Relaxed point defects in SrK2ClBr3 (Pnnm)

Each is one defect in a periodic cell, named by the atoms that it adds and removes. Nearby atoms may have rearranged, and its site needn't be the most stable one. Unless it was free, the lattice is the bulk crystal's, which may come from another functional.

One Br vacancy (Br23Cl8K16Sr8, charge -1), relaxed in r2SCAN:
55
Lattice="-8.0423 0 9.1588 8.0423 0 9.1588 0 13.5563 0" pbc="T T T"
Sr 0.008 0.021 2.217
Br -1.111 2.818 2.277
Br 1.125 10.797 2.299
Br 1.923 0.588 4.595
K -3.39 2.47 4.571
K 0.52 4.523 4.551
Cl 2.159 7.369 4.644
K -0.543 9.049 4.551
K 3.419 11.093 4.604
Br -1.916 12.98 4.572
Cl -2.272 6.221 4.665
Br -5.141 3.947 6.819
Br 2.849 3.983 6.842
Sr 4.037 6.771 6.785
Br -2.852 9.596 6.82
Br -1.104 2.787 6.886
Br 5.223 9.547 6.914
Br 1.135 10.747 6.896
Sr 0.004 13.543 6.936
Sr -4.237 6.863 6.954
Cl -6.178 0.533 9.16
Cl 1.856 0.537 9.16
K -3.465 2.384 9.16
K 4.595 2.43 9.159
K 0.603 4.392 9.159
K -7.375 4.487 9.16
Br 5.808 6.009 9.16
Br -2.135 6.161 9.16
Br 2.13 7.413 9.159
K 7.751 8.831 9.159
K -0.631 9.168 9.16
K -4.591 11.143 9.16
K 3.512 11.193 9.161
Cl -1.842 13.011 9.159
Cl 6.172 13.112 9.16
Br -1.103 2.787 11.434
Sr -4.236 6.862 11.366
Br 5.224 9.549 11.406
Br 1.134 10.749 11.424
Sr 0.004 13.544 11.383
Br -5.141 3.948 11.501
Br 2.849 3.984 11.478
Sr 4.037 6.772 11.535
Br -2.851 9.596 11.5
Br 1.924 0.589 13.725
K -3.389 2.468 13.748
Cl -2.273 6.221 13.656
Cl 2.16 7.369 13.677
K 3.419 11.094 13.715
Br -1.914 12.979 13.747
K 0.519 4.525 13.769
K -0.543 9.051 13.77
Br -1.111 2.818 16.042
Br 1.125 10.798 16.021
Sr 0.009 0.022 16.103
